Relaxed structures: F-43m GaN(110) on Pa-3 MgSe2(110)

4 cells of GaN(110) on 1 of MgSe2(110), with [1-10] along [001]; the film is strained by +1.3% and +1.3% in the plane and −0.5% along its normal. The learned potential PET-MAD placed the film on the substrate, for up to three pairs of terminations. DFT then relaxed up to 6 Å on each side of the interface, with the rest of the substrate held and the rest of the film rigid, and the same atoms of each slab alone.

The interface (48 Ga, 16 Mg, 48 N and 32 Se atoms), relaxed in r2SCAN+rVV10:
144
Lattice="6.4411 0 0 0 9.1091 0 0 0 50.4" pbc="T T F"
Se 5.458 2.262 6.835
Se 5.722 5.902 7.773
Se 0.795 7.771 7.838
Mg 3.246 2.304 8.179
Mg 3.304 6.923 8.256
Se 0.571 2.331 8.659
Se 3.967 0.098 9.246
Mg 6.397 4.597 10.043
Mg 0.112 9.101 10.089
Se 2.466 5.49 10.212
Se 3.917 3.616 10.286
Se 2.553 9.108 11.185
Se 5.768 6.844 11.45
Se 5.755 1.307 12.443
Mg 3.22 2.277 12.443
Se 0.686 3.248 12.443
Mg 3.22 6.832 12.443
Se 0.686 6.832 13.413
Se 3.907 4.554 13.75
Mg 0 0 14.72
Se 2.534 0.97 14.72
Mg 0 4.554 14.72
Se 3.907 8.139 14.72
Se 2.534 4.554 15.691
Se 5.755 2.277 16.027
Mg 3.22 2.277 16.998
Se 5.755 5.862 16.998
Mg 3.22 6.832 16.998
Se 0.686 7.802 16.998
Se 0.686 2.277 17.968
Se 3.907 0 18.305
Se 2.464 5.533 19.194
Mg 0.088 9.058 19.244
Se 3.848 3.602 19.261
Mg 6.365 4.592 19.296
Se 2.589 9.086 20.325
Se 5.73 6.881 20.651
Se 5.637 1.503 21.13
Mg 3.19 6.605 21.49
Mg 3.149 2.449 21.602
Se 0.59 3.334 21.584
Se 0.709 6.596 22.55
Se 3.817 4.568 22.996
Se 1.192 1.134 24.06
Se 4.256 1.091 24.052
Mg 5.843 3.241 24.123
Mg 5.846 8.058 24.193
Se 3.117 6.831 24.894
N 5.958 3.931 26.089
N 6.014 8.257 26.237
Ga 1.193 0.203 26.255
Ga 4.42 0.242 26.323
N 2.764 3.781 26.296
Ga 4.265 4.911 26.273
N 2.837 8.21 26.328
Ga 1.207 4.772 26.386
Ga 6 2.631 27.674
N 1.165 1.462 27.75
N 4.404 1.49 27.782
Ga 2.777 2.589 27.754
N 1.163 6.036 27.839
Ga 5.993 7.136 27.793
N 4.397 6.028 27.872
Ga 2.788 7.103 27.912
N 6.009 3.718 29.333
Ga 1.153 0.336 29.369
Ga 4.403 0.334 29.385
N 2.781 3.721 29.391
Ga 1.173 4.844 29.401
Ga 4.395 4.839 29.395
N 2.777 8.334 29.407
N 5.999 8.308 29.378
Ga 6.003 2.593 30.94
Ga 5.998 7.151 30.948
N 1.167 1.469 30.954
N 4.394 1.473 30.959
Ga 2.779 2.587 30.959
N 1.169 6.022 30.954
N 4.392 6.019 30.958
Ga 2.782 7.149 30.965
Ga 1.17 0.316 32.53
Ga 4.391 0.316 32.53
N 2.78 3.743 32.53
N 6 3.743 32.53
Ga 1.17 4.871 32.53
Ga 4.391 4.871 32.53
N 2.78 8.298 32.53
N 6 8.298 32.53
N 1.169 1.466 34.111
N 4.39 1.466 34.111
Ga 2.78 2.594 34.111
Ga 6.001 2.594 34.111
N 1.169 6.021 34.111
N 4.39 6.021 34.111
Ga 2.78 7.148 34.111
Ga 6.001 7.148 34.111
Ga 1.17 0.316 35.693
Ga 4.391 0.316 35.693
N 2.78 3.743 35.692
N 6 3.743 35.692
Ga 1.17 4.871 35.693
Ga 4.391 4.871 35.693
N 2.78 8.298 35.692
N 6 8.298 35.692
N 1.169 1.466 37.274
N 4.39 1.466 37.274
Ga 2.78 2.594 37.274
Ga 6.001 2.594 37.274
N 1.169 6.021 37.274
N 4.39 6.021 37.274
Ga 2.78 7.148 37.274
Ga 6.001 7.148 37.274
Ga 1.17 0.316 38.856
Ga 4.391 0.316 38.856
N 2.78 3.743 38.855
N 6 3.743 38.855
Ga 1.17 4.871 38.856
Ga 4.391 4.871 38.856
N 2.78 8.298 38.855
N 6 8.298 38.855
N 1.17 1.457 40.437
N 4.391 1.457 40.437
Ga 2.781 2.586 40.411
Ga 6.002 2.586 40.411
N 1.17 6.011 40.437
N 4.391 6.011 40.437
Ga 2.781 7.14 40.411
Ga 6.002 7.14 40.411
N 2.78 3.756 42.018
N 6.001 3.756 42.018
N 2.78 8.311 42.018
N 6.001 8.311 42.018
Ga 1.171 0.301 42.058
Ga 4.392 0.301 42.058
Ga 1.171 4.856 42.058
Ga 4.392 4.856 42.058
Ga 2.784 2.373 43.361
Ga 6.004 2.373 43.361
Ga 2.784 6.927 43.361
Ga 6.004 6.927 43.361
N 1.173 1.495 43.582
N 4.394 1.495 43.582
N 1.173 6.05 43.582
N 4.394 6.05 43.582

The strained slab of F-43m GaN(110) alone (48 Ga and 48 N atoms), relaxed in r2SCAN+rVV10:
96
Lattice="6.4411 0 0 0 9.1091 0 0 0 30.72" pbc="T T F"
N 2.774 3.78 6.681
N 5.995 3.78 6.681
N 2.774 8.335 6.681
N 5.995 8.335 6.681
Ga 1.164 0.105 6.898
Ga 4.384 0.106 6.898
Ga 1.164 4.66 6.898
Ga 4.384 4.66 6.898
N 1.163 1.492 8.246
N 4.384 1.492 8.246
Ga 2.774 2.591 8.21
Ga 5.994 2.591 8.209
N 1.163 6.047 8.246
N 4.384 6.046 8.246
Ga 2.774 7.145 8.209
Ga 5.994 7.145 8.209
N 2.773 3.75 9.832
N 5.994 3.75 9.832
N 2.773 8.304 9.832
N 5.994 8.304 9.832
Ga 1.163 0.322 9.851
Ga 4.384 0.322 9.851
Ga 1.163 4.876 9.851
Ga 4.383 4.876 9.851
N 1.163 1.48 11.412
N 4.383 1.48 11.412
Ga 2.773 2.606 11.405
Ga 5.993 2.606 11.405
N 1.163 6.035 11.412
N 4.383 6.035 11.412
Ga 2.773 7.161 11.405
Ga 5.993 7.161 11.405
Ga 1.163 0.327 12.986
Ga 4.383 0.327 12.986
N 2.772 3.753 12.985
N 5.993 3.753 12.985
Ga 1.163 4.881 12.986
Ga 4.383 4.881 12.986
N 2.772 8.308 12.985
N 5.993 8.308 12.985
N 1.162 1.476 14.567
N 4.383 1.476 14.567
Ga 2.773 2.604 14.567
Ga 5.994 2.604 14.567
N 1.162 6.031 14.567
N 4.383 6.031 14.567
Ga 2.773 7.158 14.567
Ga 5.994 7.158 14.567
Ga 1.163 0.327 16.149
Ga 4.383 0.327 16.149
N 2.772 3.753 16.148
N 5.993 3.753 16.148
Ga 1.163 4.881 16.149
Ga 4.383 4.881 16.149
N 2.772 8.308 16.148
N 5.993 8.308 16.148
N 1.162 1.476 17.73
N 4.383 1.476 17.73
Ga 2.773 2.604 17.73
Ga 5.994 2.604 17.73
N 1.162 6.031 17.73
N 4.383 6.031 17.73
Ga 2.773 7.158 17.73
Ga 5.994 7.158 17.73
Ga 1.163 0.327 19.311
Ga 4.383 0.327 19.311
N 2.772 3.753 19.311
N 5.993 3.753 19.311
Ga 1.163 4.881 19.311
Ga 4.383 4.881 19.311
N 2.772 8.308 19.311
N 5.993 8.308 19.311
N 1.163 1.467 20.892
N 4.383 1.467 20.892
Ga 2.774 2.596 20.867
Ga 5.994 2.596 20.867
N 1.163 6.022 20.892
N 4.383 6.022 20.892
Ga 2.774 7.151 20.867
Ga 5.994 7.151 20.867
Ga 1.164 0.312 22.513
Ga 4.384 0.312 22.513
N 2.773 3.767 22.474
N 5.993 3.767 22.474
Ga 1.164 4.866 22.513
Ga 4.384 4.866 22.513
N 2.773 8.321 22.474
N 5.993 8.321 22.474
Ga 2.776 2.383 23.817
Ga 5.997 2.383 23.817
Ga 2.776 6.937 23.817
Ga 5.997 6.937 23.817
N 1.166 1.506 24.038
N 4.386 1.506 24.038
N 1.166 6.06 24.038
N 4.386 6.06 24.038
